Relaxed structures: amorphous Co60B23P17

A learned potential made each cell by melting and quenching, and DFT then relaxed it at 0 K.

A cell of the glass, with its volume free (23 B, 60 Co and 17 P atoms), relaxed in r2SCAN:
100
Lattice="9.8573 0 0 0 9.8573 0 0 0 9.8573" pbc="T T T"
Co 5.081 4.739 0.042
Co 2.886 3.269 0.183
B 8.64 3.546 0.279
Co 6.721 0.028 0.547
Co 4.366 8.745 0.532
B 1.274 2.117 0.649
B 3.299 6.802 0.603
Co 0.741 0.177 0.732
Co 6.618 2.8 0.742
Co 9.224 5.51 0.726
B 1.443 4.811 0.787
B 8.655 9.24 0.818
Co 8.658 1.579 0.879
B 1.282 6.625 0.909
P 6.99 5.999 1.005
P 4.474 3.075 1.563
B 7.836 4.269 1.681
Co 3.279 5.1 1.728
Co 5.036 6.672 1.663
Co 0.238 3.433 1.832
Co 0.016 7.941 1.805
Co 4.892 1.021 2.018
B 6.916 1.404 2.128
B 0.348 1.411 2.237
Co 7.193 7.883 2.177
P 3.085 9.629 2.172
Co 2.415 1.868 2.272
Co 2.598 7.511 2.367
Co 5.885 4.538 2.503
Co 0.963 5.746 2.644
B 6.377 9.668 2.686
Co 8.434 0.189 2.892
Co 7.925 2.885 3.136
Co 4.823 8.562 3.071
Co 1.265 9.566 3.322
Co 7.806 5.639 3.37
Co 2.19 3.982 3.485
B 5.931 6.804 3.495
P 8.73 7.671 3.632
B 0.982 7.559 3.681
Co 4.408 3.066 3.765
P 9.726 4.233 3.85
Co 4.035 5.836 3.824
Co 0.56 2.044 4.092
Co 6.254 1.217 4.172
Co 3.54 0.652 4.427
B 2.063 6.236 4.376
Co 6.832 8.639 4.527
P 8.339 1.303 4.883
Co 9.776 6.219 4.921
P 4.457 7.732 4.998
P 2.546 2.506 5.067
Co 9.347 9.04 5.113
Co 6.471 3.531 5.359
Co 5.916 6.14 5.439
P 1.611 0.171 5.547
P 4.511 4.467 5.549
Co 8.836 3.304 5.587
Co 1.57 7.854 5.603
Co 1.325 4.335 5.662
P 7.879 5.349 5.663
P 5.16 0.412 5.945
Co 3.216 6.167 6.127
Co 4.375 2.398 6.25
Co 9.801 1.229 6.543
Co 3.507 8.899 6.52
B 1.197 6.195 6.693
Co 7.17 0.837 6.754
Co 5.827 8.325 6.768
P 8.039 8.661 6.761
B 7.563 3.821 7.117
B 0.214 3.202 7.156
Co 9.405 5.088 7.241
Co 2.046 2.453 7.264
Co 7.421 6.631 7.422
B 1.576 4.43 7.601
B 2.161 7.581 7.62
Co 9.744 7.706 7.688
Co 1.493 9.599 7.738
Co 3.699 4.367 7.82
P 5.55 5.607 7.873
Co 5.981 2.981 8.068
Co 5.105 0.418 8.212
P 3.911 2.251 8.426
Co 8.399 2.55 8.363
B 3.336 9.02 8.497
Co 3.955 6.947 8.6
Co 8.71 0.035 8.665
P 0.538 1.451 8.705
B 6.943 1.278 8.823
Co 1.348 5.993 8.795
B 8.988 6.195 8.76
P 5.952 8.258 8.938
Co 7.449 4.755 9.011
Co 0.587 3.57 9.199
B 3.04 5.206 9.568
B 0.02 8.369 9.587
Co 2.957 0.755 9.743
Co 7.961 7.623 9.673
Co 2.002 8.159 9.721

A cell of the glass, with its volume free (23 B, 60 Co and 17 P atoms), relaxed in r2SCAN:
100
Lattice="9.8927 0 0 0 9.8927 0 0 0 9.8927" pbc="T T T"
Co 7.975 2.866 0.083
P 3.936 8.027 0.284
B 9.075 9.686 0.513
Co 5.712 9.64 0.581
Co 1.089 3.209 0.651
B 2.271 5.164 0.689
B 6.83 4.305 1.036
B 8.861 6.627 1.023
Co 0.357 8.206 1.017
Co 7.784 8.303 1.164
Co 0.462 0.971 1.298
Co 5.665 2.495 1.256
B 0.745 6.173 1.314
Co 9.114 4.678 1.407
B 5.349 5.462 1.379
Co 7.809 0.901 1.547
Co 2.84 1.574 1.546
Co 3.788 4.096 1.569
B 9.242 2.608 1.783
Co 5.521 7.526 1.923
B 1.634 9.497 1.991
Co 3.545 9.072 2.054
Co 3.458 6.43 2.243
P 4.705 0.896 2.316
B 6.552 9.27 2.443
B 5.611 4.121 2.544
Co 7.079 5.765 2.476
Co 1.528 4.848 2.571
P 1.363 2.645 2.723
Co 7.466 3.254 2.675
Co 9.456 9.306 3.01
Co 9.512 6.465 3.15
Co 1.68 7.778 3.089
P 7.817 7.888 3.377
B 4.171 7.898 3.535
Co 6.377 1.039 3.617
P 8.477 1.347 3.574
Co 4.407 2.688 3.639
Co 1.697 0.636 3.823
P 3.493 4.662 3.81
Co 9.547 3.178 3.966
P 8.15 4.798 4.11
Co 4.155 0.129 4.341
Co 5.944 8.384 4.313
Co 5.936 4.481 4.618
Co 1.967 3.283 4.7
Co 1.802 5.932 4.756
Co 4.355 6.369 4.859
P 2.444 8.714 4.906
P 9.727 0.016 5.051
Co 7.47 6.608 5.114
Co 0.338 7.829 5.208
B 6.012 0.149 5.346
P 6.017 2.387 5.339
P 3.049 1.657 5.397
Co 7.893 1.081 5.697
Co 9.597 5.355 5.722
B 0.238 3.495 5.872
Co 7.873 3.529 5.935
Co 0.555 1.63 6.287
Co 4.162 8.466 6.254
P 5.795 6.945 6.434
P 2.969 6.569 6.545
Co 4.88 1.057 6.696
P 8.753 7.17 6.739
B 6.051 3.839 6.93
Co 6.737 9.047 6.879
Co 1.707 4.377 6.99
Co 1.833 9.299 7.011
Co 9.222 9.321 7.094
Co 4.345 4.965 7.211
Co 7.315 5.412 7.439
Co 1.04 6.843 7.415
Co 2.694 1.891 7.506
B 8.663 1.454 7.55
B 4.534 2.967 7.685
Co 6.779 2.132 7.761
Co 9.331 3.368 7.816
P 3.752 9.613 8.067
B 5.634 5.972 8.292
B 5.876 0.222 8.406
B 2.569 5.713 8.387
B 1.291 2.998 8.468
Co 5.248 7.94 8.489
Co 0.435 1.126 8.709
P 0.72 8.593 8.761
Co 8.789 7.401 8.899
Co 7.854 0.205 8.975
Co 3.089 3.791 9.057
Co 5.734 3.999 9.126
Co 4.409 1.555 9.177
P 8.462 4.912 9.186
Co 0.738 5.074 9.179
B 6.969 8.306 9.211
B 6.478 1.495 9.639
B 2.223 1.858 9.556
Co 4.205 5.934 9.684
Co 2.039 7.036 9.806
Co 2.329 9.643 9.773
Co 6.791 6.246 9.877

A cell of the glass, with its volume free (23 B, 60 Co and 17 P atoms), relaxed in r2SCAN:
100
Lattice="9.8712 0 0 0 9.8712 0 0 0 9.8712" pbc="T T T"
Co 1.728 0.747 0.037
B 1.383 2.985 0.083
P 3.892 0.913 0.154
Co 8.014 5.368 0.202
Co 5.992 1.224 0.334
Co 2.032 7.044 0.334
P 9.269 3.585 0.637
Co 7.371 7.778 0.649
B 0.451 8.143 0.848
Co 5.413 3.866 0.885
Co 4.268 6.127 0.891
B 6.268 6.209 0.984
Co 8.273 1.166 1.248
B 9.016 6.895 1.222
B 0.332 0.159 1.318
Co 3.088 2.575 1.36
B 3.673 8.018 1.384
B 6.842 2.68 1.61
Co 0.588 2.091 1.732
P 2.348 5.292 1.7
B 9.172 5.259 1.83
P 6.71 9.453 1.8
Co 1.991 8.933 1.981
Co 4.54 0.127 2.074
Co 9.04 8.74 2.333
B 5.542 5.467 2.404
Co 0.696 6.591 2.403
Co 5.514 7.689 2.48
Co 7.503 6.067 2.617
Co 8.517 3.51 2.708
P 4.787 2.329 2.856
Co 3.938 4.406 2.958
Co 6.724 1.28 3.135
Co 3.215 6.949 3.245
P 1.94 2.631 3.323
Co 6.317 3.815 3.319
P 8.86 1.49 3.434
B 9.533 5.143 3.498
Co 0.82 0.529 3.762
Co 1.712 4.829 3.762
Co 3.279 0.979 3.877
P 1.05 8.243 3.856
P 4.219 8.766 3.951
P 7.023 7.646 4.151
Co 5.551 5.838 4.419
Co 9.118 7.123 4.523
Co 0.218 3.14 4.622
Co 8.169 9.548 4.662
Co 8.124 4.855 4.929
Co 5.272 2.182 5.017
B 0.262 5.333 5.122
P 3.399 5.35 5.071
Co 2.936 3.173 5.213
Co 7.862 2.331 5.387
Co 1.721 6.837 5.363
B 9.787 1 5.488
P 6.236 4.076 5.6
P 6.491 0.522 5.696
Co 4.188 7.279 5.786
Co 0.468 8.941 5.947
Co 4.4 9.785 5.879
Co 2.003 0.971 6.081
Co 6.97 6.753 6.189
B 8.45 8.19 6.235
B 9.411 4.22 6.388
Co 1.588 4.599 6.545
P 2.613 8.617 6.497
P 3.944 2.003 6.777
Co 0.104 2.378 6.834
Co 9.417 6.256 6.831
Co 4.519 4.607 6.97
Co 8.434 0.43 7.074
Co 6.163 2.557 7.297
Co 7.62 4.49 7.413
P 5.407 7.926 7.439
B 8.187 2.456 7.675
B 9.47 8.491 7.68
Co 5.913 0.163 7.903
B 1.033 0.664 7.96
Co 3.31 0.284 8.093
Co 1.996 2.564 8.076
Co 7.556 8.147 8.076
P 1.411 6.109 8.258
B 7.969 6.209 8.276
Co 3.583 6.753 8.297
Co 1.499 8.506 8.312
Co 0.063 4.333 8.518
B 5.916 4.086 8.679
Co 5.986 6.198 8.821
B 7.596 1.151 8.853
Co 4.282 2.79 8.874
Co 9.601 1.858 9.103
B 4.428 4.917 9.069
Co 9.567 7.067 9.154
Co 7.393 3.026 9.491
Co 2.521 4.6 9.518
Co 9.181 9.435 9.481
B 7.08 9.487 9.548
Co 4.992 8.568 9.764
B 2.887 8.846 9.833

A cell of the glass, with its volume free (23 B, 60 Co and 17 P atoms), relaxed in r2SCAN:
100
Lattice="9.8859 0 0 0 9.8859 0 0 0 9.8859" pbc="T T T"
Co 6.424 0.404 0.41
Co 0.418 0.614 0.425
Co 8.455 8.824 0.453
Co 7.041 3.076 0.644
Co 1.078 8.003 0.639
P 5.769 5.047 0.676
P 2.538 9.749 0.704
Co 9.529 3.144 0.942
B 5.56 8.473 0.944
Co 1.94 4.082 0.99
P 8.309 1.07 1.101
P 5.108 2.128 1.093
Co 3.542 7.739 1.244
B 1.75 6.137 1.269
Co 3.803 5.467 1.608
Co 4.381 0.2 1.738
Co 8.239 5.139 1.796
B 0.331 4.862 1.888
Co 1.976 1.688 2.041
Co 5.983 6.704 2.091
P 8.095 7.304 2.081
Co 5.594 3.967 2.564
B 4.973 8.362 2.649
P 3.145 3.69 2.683
Co 6.88 9.024 2.732
Co 6.624 1.516 2.806
P 1.175 7.374 2.8
Co 2.286 9.142 2.836
Co 9.143 1.678 2.931
P 7.707 3.355 2.909
Co 9.43 8.948 2.894
Co 1.804 5.359 3.213
Co 4.213 2.051 3.314
Co 9.553 4.107 3.669
Co 3.698 7.206 3.736
B 8.086 0.343 3.87
Co 9.274 6.506 3.853
P 5.27 5.642 3.978
P 0.881 2.326 4.108
Co 4.691 9.704 4.136
Co 7.309 4.954 4.376
Co 2.361 0.848 4.533
B 5.711 1.794 4.597
Co 6.118 7.543 4.602
B 2.896 8.804 4.792
Co 2.583 3.378 4.941
P 3.032 5.543 5.025
Co 0.838 8.205 4.953
Co 7.641 2.099 5.062
Co 4.995 3.763 5.149
Co 8.183 8.576 5.133
Co 9.731 0.679 5.152
B 4.039 1.603 5.267
B 8.977 5.071 5.457
B 4.544 8.294 5.485
Co 0.028 3.249 5.913
Co 0.923 5.719 5.869
B 9.24 7.061 5.937
Co 2.952 7.368 6.193
Co 5.924 0.576 6.275
B 6.005 2.53 6.299
B 7.365 7.131 6.298
Co 5.817 5.785 6.386
P 1.43 9.691 6.419
Co 3.61 9.796 6.507
P 8.076 0.378 6.567
Co 7.526 3.927 6.602
Co 3.868 2.446 7.063
P 1.828 3.164 7.053
Co 3.203 4.863 7.072
B 8.715 2.327 7.223
Co 5.521 8.122 7.224
B 5.23 3.965 7.251
Co 0.735 7.599 7.501
Co 8.722 5.931 7.556
Co 0.666 1.425 7.8
Co 8.083 8.383 7.853
B 4.642 0.811 7.966
P 1.234 5.37 7.975
B 6.764 6.685 7.966
P 3.427 7.636 8.241
B 6.347 0.055 8.264
Co 6.013 2.249 8.317
Co 9.812 3.678 8.361
Co 2.031 9.409 8.516
B 7.848 3.134 8.615
Co 6.541 4.757 8.614
Co 8.244 0.962 8.677
B 0.009 9.132 8.864
Co 4.177 4.046 9.222
B 9.414 7.445 9.187
Co 4.448 9.242 9.238
B 6.534 8.428 9.26
Co 2.733 6.01 9.402
Co 5.208 6.867 9.443
Co 3.506 1.669 9.524
B 8.383 4.537 9.625
P 1.358 2.447 9.653
Co 7.677 6.582 9.79
Co 0.169 5.688 9.867
